Relaxed surfaces of ScTaN (P4/nmm)

Miller indices refer to the conventional cell with roughly a = 3.2 Å, c = 7.9 Å. A slab's termination, or an adsorbate's site, needn't be the most stable one. Unless it was free, the lattice is the bulk crystal's, which may come from another functional.

A (001) slab (4 N, 4 Sc and 4 Ta atoms), relaxed in RPBE:
12
Lattice="3.3351 0 0 0 3.3351 0 0 0 28.5622" pbc="T T F"
N 0.834 0.834 7.537
Sc 2.501 2.501 7.551
Ta 0.834 0.834 9.622
Ta 2.501 2.501 11.074
Sc 0.834 0.834 13.204
N 2.501 2.501 13.161
N 0.834 0.834 15.401
Sc 2.501 2.501 15.358
Ta 0.834 0.834 17.488
Ta 2.501 2.501 18.941
Sc 0.834 0.834 21.011
N 2.501 2.501 21.025

A (001) slab with O added as an adsorbate (16 N, 1 O, 16 Sc and 16 Ta atoms), relaxed in RPBE with the first 24 atoms held:
49
Lattice="6.6702 0 0 0 6.6702 0 0 0 28.5622" pbc="T T F"
N 0.834 0.834 6.287
N 4.169 0.834 6.287
Sc 2.501 2.501 6.301
Sc 5.836 2.501 6.301
N 0.834 4.169 6.287
N 4.169 4.169 6.287
Sc 2.501 5.836 6.301
Sc 5.836 5.836 6.301
Ta 0.834 0.834 8.372
Ta 4.169 0.834 8.372
Ta 0.834 4.169 8.372
Ta 4.169 4.169 8.372
Ta 2.501 2.501 9.824
Ta 5.836 2.501 9.824
Ta 2.501 5.836 9.824
Ta 5.836 5.836 9.824
N 2.501 2.501 11.911
N 5.836 2.501 11.911
N 2.501 5.836 11.911
N 5.836 5.836 11.911
Sc 0.834 0.834 11.954
Sc 4.169 0.834 11.954
Sc 0.834 4.169 11.954
Sc 4.169 4.169 11.954
N 0.834 0.84 14.145
Sc 2.519 2.496 14.088
Sc 5.819 2.496 14.088
N 0.834 4.163 14.134
Sc 2.515 5.839 14.111
Sc 5.823 5.839 14.111
N 4.169 0.836 14.187
N 4.169 4.167 14.181
Ta 0.834 0.893 16.202
Ta 0.834 4.111 16.174
Ta 4.169 0.859 16.291
Ta 4.169 4.134 16.277
Ta 2.438 5.819 17.685
Ta 5.9 5.819 17.685
Ta 2.445 2.503 17.815
Ta 5.893 2.503 17.815
N 2.685 5.738 19.654
N 5.653 5.738 19.654
Sc 4.169 0.748 19.82
N 2.571 2.412 19.845
N 5.766 2.412 19.845
Sc 4.169 4.092 19.812
Sc 0.834 0.984 20.182
Sc 0.834 4.709 20.343
O 0.834 6.234 21.537

A (001) slab (16 N, 16 Sc and 16 Ta atoms), relaxed in RPBE with the first 24 atoms held:
48
Lattice="6.6702 0 0 0 6.6702 0 0 0 28.5622" pbc="T T F"
N 0.834 0.834 6.287
N 4.169 0.834 6.287
Sc 2.501 2.501 6.301
Sc 5.836 2.501 6.301
N 0.834 4.169 6.287
N 4.169 4.169 6.287
Sc 2.501 5.836 6.301
Sc 5.836 5.836 6.301
Ta 0.834 0.834 8.372
Ta 4.169 0.834 8.372
Ta 0.834 4.169 8.372
Ta 4.169 4.169 8.372
Ta 2.501 2.501 9.824
Ta 5.836 2.501 9.824
Ta 2.501 5.836 9.824
Ta 5.836 5.836 9.824
N 2.501 2.501 11.911
N 5.836 2.501 11.911
N 2.501 5.836 11.911
N 5.836 5.836 11.911
Sc 0.834 0.834 11.954
Sc 4.169 0.834 11.954
Sc 0.834 4.169 11.954
Sc 4.169 4.169 11.954
N 4.169 0.833 14.149
Sc 2.501 2.501 14.107
Sc 5.836 2.501 14.107
Sc 2.502 5.835 14.107
Sc 5.836 5.835 14.107
N 0.834 0.832 14.151
N 0.834 4.169 14.151
N 4.169 4.168 14.151
Ta 0.834 0.831 16.237
Ta 4.169 0.833 16.237
Ta 0.834 4.169 16.239
Ta 4.169 4.167 16.238
Ta 2.5 2.5 17.694
Ta 5.838 2.5 17.694
Ta 2.501 5.834 17.687
Ta 5.836 5.834 17.687
Sc 0.834 0.824 19.761
Sc 4.169 0.825 19.761
N 2.501 2.497 19.772
N 5.837 2.497 19.772
Sc 0.834 4.174 19.757
Sc 4.169 4.176 19.758
N 2.504 5.835 19.782
N 5.834 5.835 19.782
